Relaxed structures: F-43m ZnTe(110) on P21/c Ca3WO6(001)

4 cells of ZnTe(110) on 3 of Ca3WO6(001), with [001] along [010]; the film is strained by −3.8% and −4.5% in the plane and +3.5% along its normal. The learned potential PET-MAD placed the film on the substrate, for up to three pairs of terminations. DFT then relaxed up to 6 Å on each side of the interface, with the rest of the substrate held and the rest of the film rigid, and the same atoms of each slab alone.

The interface (45 Ca, 90 O, 36 Te, 15 W and 36 Zn atoms), relaxed in r2SCAN+rVV10:
222
Lattice="0 5.8114 0 -16.5544 0 0 0 0 53.76" pbc="T T F"
O -15.606 4.418 7.301
O -10.088 4.418 7.301
O -4.57 4.418 7.301
O -14.919 1.131 7.831
O -9.401 1.131 7.831
O -3.882 1.131 7.831
Ca -13.762 3.073 7.87
Ca -8.244 3.073 7.87
Ca -2.726 3.073 7.87
W -16.267 5.799 8.269
W -10.748 5.799 8.269
W -5.23 5.799 8.269
O -11.954 1.487 8.464
O -6.436 1.487 8.464
O -0.918 1.487 8.464
O -12.36 4.713 8.576
O -6.842 4.713 8.576
O -1.324 4.713 8.576
Ca -13.49 0.414 9.931
Ca -7.972 0.414 9.931
Ca -2.453 0.414 9.931
O -15.659 5.412 9.94
O -10.141 5.412 9.94
O -4.623 5.412 9.94
Ca -11.102 3.156 9.99
Ca -5.584 3.156 9.99
Ca -0.066 3.156 9.99
O -14.311 2.666 10.175
O -8.793 2.666 10.175
O -3.275 2.666 10.175
O -12.756 4.499 11.47
O -7.238 4.499 11.47
O -1.72 4.499 11.47
O -12.152 1.844 11.55
O -6.634 1.844 11.55
O -1.116 1.844 11.55
W -13.715 2.919 11.985
W -8.197 2.919 11.985
W -2.679 2.919 11.985
Ca -16.463 5.791 12.059
Ca -10.945 5.791 12.059
Ca -5.427 5.791 12.059
O -15.27 3.922 12.406
O -9.752 3.922 12.406
O -4.234 3.922 12.406
O -14.618 1.302 12.568
O -9.1 1.302 12.568
O -3.582 1.302 12.568
O -13.069 3.217 13.797
O -7.551 3.217 13.797
O -2.033 3.217 13.797
Ca -16.376 2.558 13.945
Ca -10.858 2.558 13.945
Ca -5.34 2.558 13.945
Ca -13.802 5.464 14.042
Ca -8.284 5.464 14.042
Ca -2.766 5.464 14.042
O -11.591 0.311 14.191
O -6.073 0.311 14.191
O -0.555 0.311 14.191
O -15.56 4.208 15.419
O -10.042 4.208 15.419
O -4.524 4.208 15.419
O -14.908 1.016 15.581
O -9.39 1.016 15.581
O -3.872 1.016 15.581
W -16.481 0 15.985
W -10.963 0 15.985
W -5.445 0 15.985
Ca -13.722 2.906 15.985
Ca -8.204 2.906 15.985
Ca -2.686 2.906 15.985
O -12.536 4.796 16.39
O -7.018 4.796 16.39
O -1.5 4.796 16.39
O -11.884 1.604 16.552
O -6.365 1.604 16.552
O -0.847 1.604 16.552
O -15.853 5.5 17.78
O -10.335 5.5 17.78
O -4.817 5.5 17.78
Ca -13.642 0.348 17.929
Ca -8.123 0.348 17.929
Ca -2.605 0.348 17.929
Ca -11.068 3.253 18.026
Ca -5.549 3.253 18.026
Ca -0.031 3.253 18.026
O -14.374 2.595 18.174
O -8.856 2.595 18.174
O -3.338 2.595 18.174
O -12.825 4.51 19.402
O -7.307 4.51 19.402
O -1.789 4.51 19.402
O -12.173 1.89 19.565
O -6.655 1.89 19.565
O -1.137 1.89 19.565
Ca -16.505 0 19.969
Ca -10.987 0 19.969
Ca -5.469 0 19.969
W -13.746 2.906 19.969
W -8.228 2.906 19.969
W -2.71 2.906 19.969
O -15.319 3.922 20.373
O -9.801 3.922 20.373
O -4.283 3.922 20.373
O -14.667 1.302 20.535
O -9.149 1.302 20.535
O -3.631 1.302 20.535
Ca -10.909 2.525 21.801
O -13.115 3.233 21.758
O -7.609 3.21 21.761
O -2.109 3.208 21.793
Ca -16.445 2.598 21.945
Ca -5.391 2.565 21.884
Ca -8.322 5.46 21.946
Ca -2.813 5.478 22.018
O -11.725 0.349 22.115
O -6.155 0.332 22.129
Ca -13.925 5.469 22.066
O -0.506 0.295 22.218
O -10.124 4.211 23.122
O -4.581 4.268 23.214
O -9.44 1.005 23.511
O -15.615 4.159 23.501
O -3.957 1.08 23.579
O -14.988 1.113 23.748
W -5.527 0.006 23.93
Ca -13.573 2.881 23.928
Ca -8.361 2.952 23.948
W -11.005 5.748 23.867
W -0.033 0.021 24.067
Ca -2.91 3.041 24.164
O -7.107 4.772 24.348
O -12.649 4.857 24.288
O -1.637 4.881 24.381
O -6.486 1.581 24.529
O -11.814 1.567 24.59
O -0.946 1.629 24.697
O -10.302 5.197 25.5
O -4.853 5.313 25.589
Ca -8.335 0.406 25.659
Ca -2.887 0.503 25.709
O -15.865 5.383 25.719
Ca -13.684 0.377 25.788
Ca -16.051 3.148 25.772
Ca -5.925 3.329 26.003
Ca -11.051 3.162 26.09
O -3.879 2.493 26.337
O -8.809 2.621 26.253
O -13.842 2.717 26.344
Zn -4.293 1.94 28.139
Zn -8.814 2.122 28.152
Zn -13.406 2.302 28.226
Te -6.665 0.545 28.284
Te -11.155 0.687 28.262
Te -15.133 0.401 28.612
Te -2.562 0.107 28.655
Zn -0.666 1.614 29.29
Te -8.937 3.547 30.43
Te -4.832 3.289 30.506
Zn -6.8 5.037 30.547
Zn -10.999 5.188 30.525
Te -12.992 3.491 30.567
Te -0.602 3.518 30.924
Zn -15.007 5.008 30.883
Zn -2.853 4.806 30.976
Te -6.89 0.528 32.843
Zn -12.962 2.156 32.842
Zn -8.902 2.198 32.754
Te -10.935 0.575 32.863
Zn -4.867 2.112 32.862
Te -15.046 0.622 32.999
Te -2.767 0.593 32.973
Zn -0.63 2.01 33.007
Te -13.049 3.466 35.124
Te -8.911 3.466 35.124
Te -4.772 3.466 35.124
Te -0.633 3.466 35.124
Zn -15.119 5 35.124
Zn -10.98 5 35.124
Zn -6.842 5 35.124
Zn -2.703 5 35.124
Te -15.118 0.56 37.349
Te -10.98 0.56 37.349
Te -6.841 0.56 37.349
Te -2.703 0.56 37.349
Zn -13.05 2.095 37.349
Zn -8.911 2.095 37.349
Zn -4.773 2.095 37.349
Zn -0.634 2.095 37.349
Te -13.049 3.466 39.575
Te -8.911 3.466 39.575
Te -4.772 3.466 39.575
Te -0.633 3.466 39.575
Zn -15.119 5 39.575
Zn -10.98 5 39.575
Zn -6.842 5 39.575
Zn -2.703 5 39.575
Te -15.119 0.528 41.834
Te -10.98 0.528 41.834
Te -6.842 0.528 41.834
Te -2.703 0.528 41.834
Zn -13.049 2.071 41.755
Zn -8.911 2.071 41.755
Zn -4.772 2.071 41.755
Zn -0.634 2.071 41.755
Te -13.051 3.462 43.964
Te -8.912 3.462 43.964
Te -4.774 3.462 43.964
Te -0.635 3.462 43.964
Zn -15.12 5.023 44.139
Zn -10.982 5.023 44.139
Zn -6.843 5.023 44.139
Zn -2.704 5.023 44.139
Zn -13.057 1.593 45.706
Zn -8.918 1.593 45.706
Zn -4.779 1.593 45.706
Zn -0.641 1.593 45.706
Te -15.125 0.35 46.5
Te -10.986 0.35 46.5
Te -6.847 0.35 46.5
Te -2.709 0.35 46.5

The strained slab of F-43m ZnTe(110) alone (36 Te and 36 Zn atoms), relaxed in r2SCAN+rVV10:
72
Lattice="0 5.8114 0 -16.5544 0 0 0 0 32" pbc="T T F"
Te -15.128 0.383 6.85
Te -10.99 0.384 6.85
Te -6.85 0.384 6.852
Te -2.71 0.383 6.852
Zn -13.06 1.628 7.643
Zn -8.92 1.627 7.644
Zn -4.781 1.626 7.643
Zn -0.643 1.627 7.643
Zn -15.123 5.054 9.21
Zn -10.985 5.055 9.21
Zn -6.846 5.055 9.211
Zn -2.706 5.054 9.212
Te -13.053 3.494 9.386
Te -8.915 3.493 9.386
Te -4.776 3.495 9.386
Te -0.637 3.493 9.387
Te -15.121 0.558 11.517
Te -10.985 0.558 11.517
Te -6.844 0.559 11.518
Te -2.705 0.559 11.518
Zn -13.052 2.102 11.592
Zn -8.915 2.101 11.593
Zn -4.774 2.102 11.592
Zn -0.635 2.101 11.593
Te -13.052 3.496 13.773
Te -8.913 3.496 13.773
Te -4.774 3.496 13.773
Te -0.636 3.496 13.773
Zn -15.121 5.03 13.773
Zn -10.983 5.03 13.773
Zn -6.844 5.03 13.773
Zn -2.706 5.03 13.773
Te -15.121 0.59 15.999
Te -10.982 0.59 15.999
Te -6.844 0.59 15.999
Te -2.705 0.59 15.999
Zn -13.052 2.124 15.999
Zn -8.914 2.124 15.999
Zn -4.775 2.124 15.999
Zn -0.636 2.124 15.999
Te -13.052 3.496 18.225
Te -8.913 3.496 18.225
Te -4.774 3.496 18.225
Te -0.636 3.496 18.225
Zn -15.121 5.03 18.225
Zn -10.983 5.03 18.225
Zn -6.844 5.03 18.225
Zn -2.706 5.03 18.225
Zn -13.052 2.1 20.404
Zn -8.913 2.1 20.404
Zn -4.775 2.1 20.404
Zn -0.636 2.1 20.404
Te -15.121 0.558 20.483
Te -10.983 0.558 20.483
Te -6.844 0.558 20.483
Te -2.706 0.558 20.483
Te -13.053 3.492 22.613
Te -8.915 3.492 22.613
Te -4.776 3.492 22.613
Te -0.638 3.492 22.613
Zn -15.123 5.053 22.789
Zn -10.984 5.053 22.789
Zn -6.845 5.053 22.789
Zn -2.707 5.053 22.789
Zn -13.059 1.623 24.356
Zn -8.921 1.623 24.356
Zn -4.782 1.623 24.356
Zn -0.643 1.623 24.356
Te -15.127 0.38 25.15
Te -10.988 0.38 25.15
Te -6.85 0.38 25.15
Te -2.711 0.38 25.15

The interface (45 Ca, 90 O, 36 Te, 15 W and 36 Zn atoms), relaxed in r2SCAN+rVV10:
222
Lattice="0 5.8114 0 -16.5544 0 0 0 0 53.76" pbc="T T F"
O -15.882 5.48 7.265
O -10.364 5.48 7.265
O -4.846 5.48 7.265
Ca -13.874 0.311 7.605
Ca -8.356 0.311 7.605
Ca -2.838 0.311 7.605
O -14.165 2.595 7.586
O -8.647 2.595 7.586
O -3.129 2.595 7.586
Ca -16.302 3.37 7.63
Ca -10.784 3.37 7.63
Ca -5.266 3.37 7.63
O -12.785 4.553 8.881
O -7.267 4.553 8.881
O -1.749 4.553 8.881
O -11.997 1.985 9.064
O -6.479 1.985 9.064
O -0.961 1.985 9.064
Ca -16.481 0.022 9.392
Ca -10.963 0.022 9.392
Ca -5.445 0.022 9.392
W -13.625 2.909 9.387
W -8.107 2.909 9.387
W -2.589 2.909 9.387
O -15.255 3.881 9.769
O -9.737 3.881 9.769
O -4.219 3.881 9.769
O -14.523 1.234 9.869
O -9.005 1.234 9.869
O -3.487 1.234 9.869
O -13.078 3.202 11.215
O -7.56 3.202 11.215
O -2.042 3.202 11.215
Ca -16.372 2.562 11.341
Ca -10.854 2.562 11.341
Ca -5.335 2.562 11.341
Ca -13.797 5.456 11.439
Ca -8.279 5.456 11.439
Ca -2.761 5.456 11.439
O -11.591 0.319 11.599
O -6.073 0.319 11.599
O -0.554 0.319 11.599
O -15.56 4.208 12.817
O -10.042 4.208 12.817
O -4.524 4.208 12.817
O -14.908 1.016 12.979
O -9.39 1.016 12.979
O -3.872 1.016 12.979
W -16.481 0 13.383
W -10.963 0 13.383
W -5.445 0 13.383
Ca -13.722 2.906 13.383
Ca -8.204 2.906 13.383
Ca -2.686 2.906 13.383
O -12.536 4.796 13.787
O -7.018 4.796 13.787
O -1.5 4.796 13.787
O -11.884 1.604 13.95
O -6.365 1.604 13.95
O -0.847 1.604 13.95
O -15.853 5.5 15.178
O -10.335 5.5 15.178
O -4.817 5.5 15.178
Ca -13.642 0.348 15.327
Ca -8.123 0.348 15.327
Ca -2.605 0.348 15.327
Ca -11.068 3.253 15.423
Ca -5.549 3.253 15.423
Ca -0.031 3.253 15.423
O -14.374 2.595 15.572
O -8.856 2.595 15.572
O -3.338 2.595 15.572
O -12.825 4.51 16.8
O -7.307 4.51 16.8
O -1.789 4.51 16.8
O -12.173 1.89 16.962
O -6.655 1.89 16.962
O -1.137 1.89 16.962
Ca -16.505 0 17.367
Ca -10.987 0 17.367
Ca -5.469 0 17.367
W -13.746 2.906 17.367
W -8.228 2.906 17.367
W -2.71 2.906 17.367
O -15.319 3.922 17.771
O -9.801 3.922 17.771
O -4.283 3.922 17.771
O -14.667 1.302 17.933
O -9.149 1.302 17.933
O -3.631 1.302 17.933
O -13.118 3.217 19.162
O -7.6 3.217 19.162
O -2.082 3.217 19.162
Ca -16.425 2.558 19.31
Ca -10.907 2.558 19.31
Ca -5.389 2.558 19.31
Ca -13.851 5.464 19.407
Ca -8.333 5.464 19.407
Ca -2.815 5.464 19.407
O -11.64 0.311 19.555
O -6.122 0.311 19.555
O -0.604 0.311 19.555
O -15.609 4.208 20.784
O -10.091 4.208 20.784
O -4.573 4.208 20.784
O -14.95 1.009 20.895
O -3.893 1.016 20.911
O -9.427 0.989 20.988
W -16.508 0.026 21.342
W -5.476 0.041 21.344
Ca -13.756 2.865 21.295
Ca -8.278 2.923 21.34
Ca -2.747 2.908 21.316
W -11.019 5.794 21.386
O -12.593 4.749 21.747
O -6.417 1.648 21.8
O -0.914 1.631 21.836
O -7.037 4.783 21.772
O -1.529 4.765 21.766
O -11.963 1.577 21.905
O -15.951 5.625 23.146
O -4.882 5.646 23.138
Ca -8.169 0.403 23.167
Ca -2.551 0.38 23.224
O -10.454 5.53 23.2
Ca -13.642 0.211 23.315
Ca -5.598 3.349 23.305
Ca -0.144 3.363 23.348
O -14.602 2.405 23.416
O -8.985 2.49 23.548
Ca -11.137 3.169 23.503
O -3.543 2.424 23.556
O -6.858 1.864 24.642
O -1.382 1.877 24.724
O -12.767 4.319 24.798
O -7.268 4.644 24.77
O -1.709 4.568 24.801
O -12.455 1.7 24.852
W -14.015 2.877 25.076
W -2.799 3.138 25.153
W -8.203 3.154 25.201
O -15.324 4.137 25.306
O -4.354 4.106 25.253
Ca -5.514 0.24 25.41
O -9.886 3.819 25.481
Ca -16.504 0.271 25.56
Ca -11.231 5.707 25.615
O -14.781 1.7 26.195
O -3.027 2.41 26.792
O -7.909 2.635 26.895
Te -13.512 5.14 28.232
Te -1.197 5.135 28.336
Zn -3.253 3.478 28.438
Te -5.325 5.055 28.369
Te -9.448 5.395 28.377
Zn -7.511 3.644 28.524
Zn -15.63 3.843 28.86
Zn -11.418 3.963 29.076
Zn -13.546 0.552 30.57
Zn -5.308 0.561 30.605
Zn -1.197 0.553 30.638
Zn -9.369 0.651 30.737
Te -15.633 2.08 30.709
Te -3.234 2.126 30.668
Te -7.333 2.199 30.694
Te -11.498 2.127 30.814
Zn -15.632 3.497 32.921
Zn -7.328 3.523 32.933
Zn -3.233 3.5 32.898
Te -9.416 5.048 32.926
Te -1.15 5.037 32.902
Te -13.587 5.078 32.882
Te -5.279 5.079 32.901
Zn -11.518 3.56 32.986
Zn -13.565 0.607 35.145
Zn -9.427 0.607 35.145
Zn -5.288 0.607 35.145
Zn -1.149 0.607 35.145
Te -15.634 2.142 35.145
Te -11.495 2.142 35.145
Te -7.357 2.142 35.145
Te -3.218 2.142 35.145
Zn -15.635 3.513 37.37
Zn -11.496 3.513 37.37
Zn -7.357 3.513 37.37
Zn -3.219 3.513 37.37
Te -13.565 5.048 37.37
Te -9.426 5.048 37.37
Te -5.287 5.048 37.37
Te -1.149 5.048 37.37
Zn -13.565 0.607 39.596
Zn -9.427 0.607 39.596
Zn -5.288 0.607 39.596
Zn -1.149 0.607 39.596
Te -15.634 2.142 39.596
Te -11.495 2.142 39.596
Te -7.357 2.142 39.596
Te -3.218 2.142 39.596
Zn -15.634 3.537 41.776
Zn -11.496 3.537 41.776
Zn -7.357 3.537 41.776
Zn -3.218 3.537 41.776
Te -13.565 5.08 41.855
Te -9.427 5.08 41.855
Te -5.288 5.08 41.855
Te -1.149 5.08 41.855
Te -15.636 2.146 43.984
Te -11.497 2.146 43.984
Te -7.359 2.146 43.984
Te -3.22 2.146 43.984
Zn -13.566 0.585 44.16
Zn -9.428 0.585 44.16
Zn -5.289 0.585 44.16
Zn -1.151 0.585 44.16
Zn -15.642 4.014 45.727
Zn -11.503 4.014 45.727
Zn -7.364 4.014 45.727
Zn -3.226 4.014 45.727
Te -13.571 5.258 46.521
Te -9.432 5.258 46.521
Te -5.294 5.258 46.521
Te -1.155 5.258 46.521
